Relaxed structures from a DFT study of S substituting for Si at the coincidence interface of tetragonal MoSi2(110) with Ta-terminated WC-type TaN(0001)

They can include metastable forms and reference structures, such as a clean host or a free molecule. Learned potentials proposed many of the starting structures, and made any amorphous part.

A periodic cell (Mo24N27SSi47Ta36), relaxed in r2SCAN with the first 30 atoms held:
135
Lattice="9.0347 0 0 4.4959 7.8367 0 -0.1181 0.2051 24.6637" pbc="T T T"
Si 6.396 1.415 0.064
Si 6.456 6.654 0.063
N 3.025 5.264 20.648
N 9.002 5.301 20.585
N 1.533 2.676 20.651
N 4.552 2.669 20.668
N 7.564 2.652 20.658
N 6.036 5.262 20.691
N 4.522 7.891 20.704
N 7.547 7.896 20.689
N 10.575 7.888 20.663
Ta 10.449 4.485 22.004
Ta 9.118 1.787 22.111
Ta 3.07 1.867 22.112
Ta 4.491 4.326 22.139
Ta 7.537 4.374 22.051
Ta 9.072 7.039 22.062
Ta 12.073 6.965 22.113
Ta 6.097 1.79 22.206
Ta 6.049 6.993 22.217
Si 8.618 5.545 24.273
Si 1.763 1.58 24.407
Si 4.114 2.877 24.397
Si 8.509 3.006 24.384
Si 4.082 5.661 24.409
Si 10.723 6.897 24.375
Mo 4.014 0.326 24.519
Mo 8.524 0.362 24.508
Mo 10.94 4.186 24.495
Mo 6.291 4.3 24.497
Si 9.832 3.416 2.027
Si 3.032 4.711 2.05
Si 0.771 0.803 2.069
Si 5.269 0.783 2.139
Mo 3.042 2.097 2.077
Mo 7.565 2.123 2.081
Si 5.295 3.423 2.07
Si 7.553 4.719 2.062
Mo 5.271 6.025 2.096
Mo 9.811 6.014 2.052
Si 7.564 7.342 2.14
Si 12.054 7.332 2.074
Mo 8.686 0.163 4.333
Si 1.923 1.48 4.332
Si 4.149 2.767 4.33
Mo 6.423 4.08 4.329
Mo 10.939 4.079 4.333
Si 8.692 5.385 4.331
Si 10.918 6.676 4.326
Mo 4.174 0.156 4.351
Si 6.446 1.478 4.357
Si 8.681 2.771 4.351
Si 4.163 5.389 4.357
Si 6.396 6.682 4.358
Si 0.777 0.824 6.581
Si 5.282 0.818 6.621
Mo 3.04 2.126 6.605
Mo 7.549 2.14 6.594
Si 5.301 3.442 6.59
Si 9.824 3.441 6.622
Si 3.017 4.731 6.608
Si 7.53 4.73 6.593
Mo 5.294 6.041 6.596
Mo 9.795 6.051 6.585
Si 7.549 7.364 6.624
Si 12.075 7.363 6.603
Mo 8.663 0.163 8.775
Si 8.699 5.414 8.809
Si 10.915 6.695 8.816
Mo 4.167 0.188 8.906
Si 1.926 1.509 8.873
Si 6.432 1.483 8.866
Si 8.692 2.746 8.906
Si 4.17 2.809 8.886
Mo 6.41 4.106 8.852
Mo 10.943 4.106 8.862
Si 4.169 5.414 8.881
Si 6.395 6.74 8.887
Si 7.572 4.768 10.904
Si 12.065 7.4 10.893
Mo 7.522 2.131 11.107
Mo 3.087 2.28 11.096
Mo 9.818 6.016 11.079
Mo 5.33 6.108 11.122
Si 5.307 0.744 11.21
Si 5.41 3.432 11.203
Si 9.741 3.466 11.184
Si 3.033 4.847 11.222
Si 7.672 7.284 11.35
S 1.189 0.699 11.655
Ta 7.514 4.419 13.439
Ta 12.037 6.986 13.435
Ta 6.001 1.813 13.511
Ta 9.063 1.804 13.505
Ta 4.444 4.378 13.478
Ta 10.633 4.362 13.509
Ta 3.016 1.633 13.604
Ta 6.009 6.987 13.638
Ta 9.102 7.015 13.569
N 7.543 2.64 14.925
N 9.049 5.256 14.947
N 1.522 2.64 14.979
N 4.51 2.639 14.975
N 6.029 5.241 14.96
N 3.032 5.261 14.954
N 7.536 7.827 15.045
N 4.514 7.873 14.99
N 10.558 7.894 14.979
Ta 3.031 1.772 16.413
Ta 6.04 1.78 16.382
Ta 9.053 1.78 16.38
Ta 4.529 4.383 16.374
Ta 7.541 4.386 16.355
Ta 10.55 4.389 16.365
Ta 6.025 6.994 16.425
Ta 9.047 6.996 16.398
Ta 12.054 7.01 16.37
N 1.522 2.651 17.814
N 4.543 2.652 17.828
N 7.545 2.65 17.809
N 3.028 5.269 17.803
N 6.032 5.261 17.821
N 9.041 5.259 17.797
N 4.519 7.876 17.828
N 7.528 7.875 17.84
N 10.556 7.885 17.819
Ta 9.062 1.786 19.248
Ta 7.537 4.4 19.221
Ta 10.55 4.403 19.215
Ta 9.04 7.019 19.235
Ta 12.059 7.009 19.247
Ta 3.035 1.786 19.263
Ta 6.055 1.786 19.263
Ta 4.533 4.401 19.255
Ta 6.031 7.012 19.285

A periodic cell (Mo24N27SSi47Ta36), relaxed in r2SCAN with the first 30 atoms held:
135
Lattice="9.0347 0 0 4.4959 7.8367 0 -0.1181 0.2051 24.6637" pbc="T T T"
Si 6.396 1.415 0.064
Si 6.456 6.654 0.063
N 3.025 5.264 20.648
N 9.002 5.301 20.585
N 1.533 2.676 20.651
N 4.552 2.669 20.668
N 7.564 2.652 20.658
N 6.036 5.262 20.691
N 4.522 7.891 20.704
N 7.547 7.896 20.689
N 10.575 7.888 20.663
Ta 10.449 4.485 22.004
Ta 9.118 1.787 22.111
Ta 3.07 1.867 22.112
Ta 4.491 4.326 22.139
Ta 7.537 4.374 22.051
Ta 9.072 7.039 22.062
Ta 12.073 6.965 22.113
Ta 6.097 1.79 22.206
Ta 6.049 6.993 22.217
Si 8.618 5.545 24.273
Si 1.763 1.58 24.407
Si 4.114 2.877 24.397
Si 8.509 3.006 24.384
Si 4.082 5.661 24.409
Si 10.723 6.897 24.375
Mo 4.014 0.326 24.519
Mo 8.524 0.362 24.508
Mo 10.94 4.186 24.495
Mo 6.291 4.3 24.497
Si 9.836 3.409 2.025
Si 3.036 4.704 2.048
Si 0.775 0.796 2.067
Si 5.271 0.776 2.137
Mo 3.045 2.09 2.092
Mo 7.568 2.116 2.091
Si 5.297 3.415 2.064
Si 7.556 4.712 2.058
Mo 5.277 6.019 2.106
Mo 9.817 6.008 2.067
Si 7.569 7.335 2.139
Si 12.06 7.326 2.073
Si 1.933 1.468 4.336
Si 4.156 2.752 4.339
Si 8.689 2.756 4.349
Mo 6.427 4.064 4.338
Mo 10.946 4.071 4.348
Si 8.705 5.374 4.327
Si 10.927 6.663 4.329
Mo 4.186 0.14 4.365
Mo 8.697 0.15 4.352
Si 6.453 1.464 4.354
Si 4.172 5.374 4.356
Si 6.404 6.668 4.356
Si 7.53 4.702 6.534
Si 0.796 0.805 6.598
Si 5.296 0.798 6.628
Mo 3.058 2.114 6.62
Mo 7.571 2.112 6.615
Si 5.314 3.42 6.606
Si 9.845 3.41 6.608
Si 3.03 4.71 6.614
Mo 5.306 6.027 6.619
Mo 9.8 6.026 6.622
Si 12.094 7.347 6.59
Si 7.556 7.359 6.615
Si 11.003 6.713 8.807
Mo 4.19 0.148 8.882
Mo 8.73 0.157 8.866
Si 1.956 1.488 8.941
Si 6.436 1.482 8.885
Si 8.712 2.693 8.888
Si 4.192 2.782 8.908
Mo 6.46 4.078 8.863
Mo 10.922 4.101 8.857
Si 4.199 5.359 8.89
S 8.752 5.425 8.86
Si 6.388 6.737 8.892
Si 12.053 7.338 10.907
Si 7.564 4.755 10.981
Mo 9.791 6.004 11.024
Mo 7.566 2.066 11.112
Mo 3.068 2.268 11.114
Mo 5.338 6.005 11.115
Si 5.414 3.408 11.217
Si 9.752 3.417 11.239
Si 3.011 4.836 11.239
Si 0.834 0.739 11.276
Si 5.295 0.706 11.263
Si 7.56 7.415 11.4
Ta 12.064 7.044 13.421
Ta 5.992 1.827 13.516
Ta 9.057 1.849 13.53
Ta 4.428 4.402 13.49
Ta 7.487 4.41 13.459
Ta 10.624 4.398 13.509
Ta 3.033 1.641 13.606
Ta 5.983 7.012 13.587
Ta 9.077 7.01 13.555
N 7.536 2.643 14.939
N 9.041 5.268 14.944
N 1.532 2.654 14.975
N 4.507 2.658 14.977
N 3.026 5.282 14.96
N 6.007 5.272 14.953
N 7.527 7.826 15.034
N 4.508 7.897 14.975
N 10.548 7.902 14.962
Ta 3.027 1.78 16.41
Ta 6.037 1.79 16.384
Ta 9.054 1.79 16.385
Ta 4.526 4.397 16.376
Ta 7.536 4.396 16.36
Ta 10.548 4.401 16.364
Ta 6.022 7.006 16.412
Ta 9.04 7.004 16.392
Ta 12.05 7.02 16.367
N 1.522 2.659 17.814
N 4.541 2.659 17.828
N 7.542 2.657 17.811
N 3.024 5.279 17.801
N 6.029 5.271 17.818
N 9.038 5.268 17.793
N 4.518 7.882 17.825
N 7.525 7.881 17.835
N 10.552 7.889 17.814
Ta 9.061 1.79 19.249
Ta 7.535 4.404 19.222
Ta 10.549 4.407 19.215
Ta 9.038 7.022 19.233
Ta 12.057 7.013 19.246
Ta 3.034 1.79 19.262
Ta 6.053 1.789 19.264
Ta 4.532 4.405 19.255
Ta 6.029 7.016 19.282

A slab (Mo24N27SSi47Ta36), relaxed in r2SCAN with the first 30 atoms held:
135
Lattice="9.0347 0 0 4.4959 7.8367 0 0 0 35.28" pbc="T T F"
N 6.079 0.051 13.647
N 7.564 2.652 13.641
N 10.568 2.676 13.634
N 3.025 5.264 13.631
N 9.002 5.301 13.569
N 3.051 0.059 13.673
N 9.061 0.054 13.688
N 4.552 2.669 13.652
N 6.036 5.262 13.674
Ta 7.537 4.374 15.035
Ta 10.449 4.485 14.988
Ta 9.072 7.039 15.046
Ta 9.118 1.787 15.095
Ta 3.07 1.867 15.096
Ta 4.491 4.326 15.123
Ta 12.073 6.965 15.097
Ta 6.097 1.79 15.19
Ta 6.049 6.993 15.201
Si 8.618 5.545 17.257
Si 1.763 1.58 17.391
Si 4.114 2.877 17.381
Si 8.509 3.006 17.367
Si 4.082 5.661 17.393
Si 10.723 6.897 17.359
Mo 4.014 0.326 17.503
Mo 8.524 0.362 17.492
Mo 10.94 4.186 17.479
Mo 6.291 4.3 17.481
Si 6.278 1.62 17.712
Si 6.337 6.859 17.71
S 6.063 0.058 4.788
Ta 3.006 1.813 6.518
Ta 9.092 1.812 6.516
Ta 6.048 1.852 6.482
Ta 4.543 4.411 6.521
Ta 7.54 4.412 6.516
Ta 10.56 4.369 6.51
Ta 6.035 7.013 6.522
Ta 8.998 6.993 6.478
Ta 12.108 6.992 6.482
N 6.054 0.054 7.926
N 0.039 0.052 7.979
N 3.032 0.053 7.977
N 1.529 2.664 7.973
N 4.537 2.672 7.979
N 7.555 2.671 7.975
N 3.034 5.272 7.974
N 6.037 5.28 7.983
N 9.045 5.272 7.969
Ta 9.046 7.021 9.346
Ta 3.041 1.792 9.365
Ta 6.049 1.794 9.355
Ta 9.056 1.791 9.363
Ta 4.537 4.407 9.371
Ta 7.544 4.407 9.362
Ta 10.559 4.412 9.351
Ta 6.033 7.019 9.377
Ta 12.058 7.02 9.353
N 0.032 0.05 10.811
N 3.037 0.053 10.807
N 6.056 0.059 10.793
N 1.53 2.661 10.797
N 4.547 2.66 10.812
N 7.547 2.657 10.802
N 3.03 5.28 10.797
N 6.034 5.284 10.812
N 9.048 5.282 10.783
Ta 3.037 1.792 12.239
Ta 6.056 1.791 12.245
Ta 9.066 1.792 12.232
Ta 4.535 4.407 12.241
Ta 7.538 4.409 12.21
Ta 10.551 4.409 12.2
Ta 9.04 7.026 12.209
Ta 12.061 7.015 12.229
Ta 6.034 7.02 12.261
Si 0.653 0.995 19.724
Mo 2.922 2.287 19.722
Mo 7.447 2.315 19.729
Si 5.175 3.613 19.726
Si 9.711 3.607 19.683
Si 2.914 4.903 19.704
Si 7.436 4.912 19.719
Mo 5.152 6.216 19.743
Mo 9.691 6.206 19.696
Si 11.933 7.522 19.731
Si 5.152 0.975 19.792
Si 7.442 7.531 19.795
Mo 4.055 0.331 21.997
Mo 8.566 0.34 21.981
Si 1.797 1.654 21.992
Si 6.324 1.655 22.013
Si 4.032 2.948 21.992
Si 8.56 2.949 22.009
Mo 6.304 4.259 21.981
Mo 10.817 4.259 21.975
Si 4.041 5.565 22.016
Si 8.573 5.564 21.998
Si 6.276 6.861 22.015
Si 10.8 6.855 21.99
Mo 2.922 2.298 24.229
Mo 7.431 2.304 24.241
Mo 5.167 6.206 24.243
Si 0.647 0.983 24.279
Si 5.18 0.989 24.279
Si 5.184 3.61 24.263
Si 9.699 3.608 24.259
Si 2.905 4.907 24.272
Si 7.421 4.904 24.268
Mo 9.688 6.218 24.251
Si 7.426 7.523 24.268
Si 11.946 7.526 24.259
Mo 4.045 0.34 26.485
Mo 8.595 0.352 26.452
Si 1.795 1.647 26.514
Si 4.041 2.947 26.52
Mo 10.817 4.248 26.484
Mo 6.302 4.256 26.497
Si 6.338 1.62 26.578
Si 8.542 2.939 26.551
Si 4.031 5.599 26.577
Si 8.582 5.577 26.552
Si 6.272 6.854 26.553
Si 10.816 6.871 26.589
Mo 2.898 2.285 28.643
Si 0.639 0.977 28.718
Mo 7.412 2.308 28.72
Si 7.414 4.901 28.736
Mo 5.163 6.188 28.72
Mo 9.693 6.221 28.71
Si 5.122 1.006 28.786
Si 5.146 3.587 28.753
Si 9.725 3.594 28.751
Si 2.895 4.85 28.785
Si 7.431 7.555 28.752

A slab (Mo24N27SSi47Ta36), relaxed in r2SCAN with the first 30 atoms held:
135
Lattice="9.0347 0 0 4.4959 7.8367 0 0 0 35.28" pbc="T T F"
N 6.079 0.051 13.647
N 7.564 2.652 13.641
N 10.568 2.676 13.634
N 3.025 5.264 13.631
N 9.002 5.301 13.569
N 3.051 0.059 13.673
N 9.061 0.054 13.688
N 4.552 2.669 13.652
N 6.036 5.262 13.674
Ta 7.537 4.374 15.035
Ta 10.449 4.485 14.988
Ta 9.072 7.039 15.046
Ta 9.118 1.787 15.095
Ta 3.07 1.867 15.096
Ta 4.491 4.326 15.123
Ta 12.073 6.965 15.097
Ta 6.097 1.79 15.19
Ta 6.049 6.993 15.201
Si 8.618 5.545 17.257
Si 1.763 1.58 17.391
Si 4.114 2.877 17.381
Si 8.509 3.006 17.367
Si 4.082 5.661 17.393
Si 10.723 6.897 17.359
Mo 4.014 0.326 17.503
Mo 8.524 0.362 17.492
Mo 10.94 4.186 17.479
Mo 6.291 4.3 17.481
Si 6.278 1.62 17.712
Si 6.337 6.859 17.71
Ta 3.038 1.795 6.507
Ta 6.049 1.796 6.507
Ta 9.061 1.794 6.506
Ta 4.537 4.408 6.507
Ta 7.546 4.407 6.503
Ta 10.56 4.407 6.5
Ta 6.034 7.02 6.509
Ta 9.046 7.021 6.503
Ta 12.059 7.02 6.506
N 0.031 0.053 7.975
N 3.039 0.054 7.974
N 6.054 0.055 7.971
N 1.529 2.663 7.97
N 4.541 2.665 7.975
N 7.551 2.664 7.971
N 3.03 5.279 7.97
N 6.037 5.28 7.973
N 9.05 5.279 7.965
Ta 10.559 4.407 9.349
Ta 3.037 1.794 9.363
Ta 6.049 1.794 9.364
Ta 9.06 1.793 9.361
Ta 4.535 4.407 9.363
Ta 7.545 4.407 9.353
Ta 6.033 7.02 9.369
Ta 9.045 7.021 9.354
Ta 12.058 7.02 9.361
N 0.035 0.051 10.81
N 3.035 0.054 10.807
N 6.056 0.059 10.803
N 1.53 2.661 10.796
N 4.545 2.662 10.811
N 7.548 2.659 10.801
N 3.031 5.278 10.796
N 6.034 5.284 10.806
N 9.046 5.28 10.782
Ta 3.037 1.793 12.238
Ta 6.056 1.791 12.248
Ta 9.066 1.792 12.231
Ta 4.535 4.407 12.24
Ta 7.538 4.409 12.208
Ta 10.551 4.409 12.199
Ta 9.039 7.026 12.212
Ta 12.061 7.015 12.232
Ta 6.034 7.02 12.259
Si 0.653 0.995 19.724
Mo 2.923 2.288 19.721
Mo 7.448 2.316 19.728
Si 5.177 3.614 19.725
Si 9.712 3.608 19.683
Si 2.915 4.904 19.704
Si 7.437 4.913 19.72
Mo 5.153 6.216 19.742
Mo 9.692 6.207 19.696
Si 11.934 7.523 19.732
Si 5.153 0.976 19.793
Si 7.443 7.531 19.795
Mo 4.056 0.334 21.998
Mo 8.567 0.341 21.981
Si 1.798 1.656 21.989
Si 6.326 1.656 22.014
Si 8.562 2.95 22.011
Si 4.036 2.95 21.986
Mo 6.307 4.261 21.979
Mo 10.819 4.26 21.975
Si 4.043 5.568 22.017
Si 8.576 5.566 21.999
Si 6.277 6.862 22.017
Si 10.802 6.857 21.992
Mo 2.926 2.302 24.223
Mo 7.435 2.305 24.244
Mo 5.169 6.21 24.246
Si 0.647 0.983 24.275
Si 5.184 0.991 24.28
Si 5.185 3.611 24.256
Si 9.7 3.612 24.261
Si 2.908 4.91 24.272
Si 7.423 4.907 24.264
Mo 9.691 6.221 24.252
Si 7.429 7.523 24.27
Si 11.946 7.527 24.266
Mo 4.047 0.341 26.482
Mo 8.614 0.364 26.46
Si 1.822 1.663 26.467
Si 4.052 2.954 26.512
Mo 6.3 4.256 26.483
Mo 10.817 4.251 26.481
Si 8.565 5.568 26.548
Si 6.342 1.618 26.59
Si 8.543 2.945 26.562
Si 4.031 5.605 26.589
Si 6.277 6.853 26.564
Si 10.815 6.871 26.606
Mo 2.938 2.309 28.635
Si 0.751 1.042 28.668
Si 5.179 3.607 28.718
Si 7.377 4.88 28.746
Mo 9.642 6.192 28.703
Si 5.143 0.953 28.798
Mo 7.428 2.249 28.758
Si 9.742 3.62 28.759
Si 2.859 4.896 28.797
Mo 5.12 6.233 28.757
Si 7.461 7.558 28.76
S 8.509 0.302 30.191
